Relaxed point defects in BiScO4 (P2/c)

Each is one defect in a periodic cell, named by the atoms that it adds and removes. Nearby atoms may have rearranged, and its site needn't be the most stable one. Unless it was free, the lattice is the bulk crystal's, which may come from another functional.

One Sc vacancy (Bi16O64Sc15, net moment 1 μB), relaxed in r2SCAN:
95
Lattice="9.8059 -5.804 -0.0146 -19.6118 0 0.0291 -9.5781 11.6081 -10.6309" pbc="T T T"
O -20.81 8.07 -10.174
O -10.963 8.113 -10.185
O -6.061 8.068 -10.22
O -15.748 8.271 -10.189
O -15.877 10.506 -10.178
O -20.535 11.005 -10.197
O -10.727 11.027 -10.223
O -25.428 11.076 -10.176
O -15.908 9.449 -9.439
Bi -9.607 6.833 -9.277
Bi -19.41 6.87 -9.271
Sc -26.819 9.684 -9.266
Sc -21.817 9.663 -9.252
Sc -12.096 9.728 -9.297
Bi -14.392 6.723 -9.213
Bi -4.68 6.941 -9.212
O -3.676 5.249 -8.519
O -8.348 8.208 -8.389
O -18.315 5.217 -8.322
O -13.374 5.158 -8.283
O -8.488 5.327 -8.328
O -18.132 8.07 -8.317
O -22.986 8.183 -8.305
O -13.305 8.197 -8.339
O -1.228 3.512 -7.582
O -15.888 3.558 -7.556
O -20.622 6.389 -7.561
O -10.833 6.443 -7.571
O -5.918 6.525 -7.642
O -10.975 3.47 -7.518
O -15.636 6.506 -7.549
Sc 2.565 1.938 -6.685
Bi -9.637 4.804 -6.711
Sc -7.392 1.808 -6.648
Sc -12.14 1.887 -6.591
Sc -2.307 1.985 -6.597
Bi -4.879 4.653 -6.607
Bi -19.525 4.775 -6.643
Bi -14.575 4.759 -6.571
O -8.226 3.554 -5.843
O -13.545 0.562 -5.721
O -8.606 0.579 -5.673
O -3.665 0.604 -5.717
O 1.24 0.632 -5.712
O -18.19 3.524 -5.743
O -13.259 3.475 -5.693
O -3.359 3.469 -5.658
O -6.127 2.375 -5.003
O -11.029 2.275 -4.868
O -1.222 2.294 -4.857
O -15.941 2.374 -4.914
O -10.784 5.144 -4.934
O -20.661 5.202 -4.899
O -15.771 5.253 -4.908
O 3.816 -0.53 -4.769
Bi 0.073 0.987 -4.007
Bi -14.662 1.051 -3.969
Bi -4.844 1.103 -4.04
Sc -12.125 3.842 -3.999
Sc -17.124 3.873 -4.012
Sc -7.291 3.895 -4.001
Bi -9.755 0.978 -3.932
Sc -21.999 3.885 -3.939
O -3.676 -0.564 -3.161
O -18.209 2.293 -3.109
O -13.331 2.34 -3.05
O -8.408 2.289 -3.113
O -13.515 -0.566 -2.994
O -8.656 -0.627 -3.046
O 1.175 -0.606 -3.037
O -3.559 2.327 -3.045
O -6.21 -2.288 -2.273
O 3.593 -2.293 -2.253
O -6.004 0.585 -2.294
O -11.154 -2.298 -2.175
O -1.299 -2.294 -2.219
O -10.908 0.596 -2.215
O -1.092 0.624 -2.249
O -15.755 0.7 -2.14
Bi -4.802 -1.043 -1.517
Sc -7.464 -3.794 -1.365
Sc 2.441 -3.84 -1.359
Sc -2.413 -3.858 -1.32
Sc 7.35 -3.824 -1.34
Bi -14.705 -0.993 -1.32
Bi -9.782 -1.041 -1.266
Bi 0.007 -0.993 -1.313
O -8.573 -2.402 -0.479
O -8.667 -5.202 -0.361
O 1.115 -5.163 -0.421
O 5.835 -5.208 -0.434
O -13.433 -2.296 -0.352
O -3.603 -2.282 -0.434
O 1.34 -2.282 -0.437
O -3.752 -5.178 -0.344
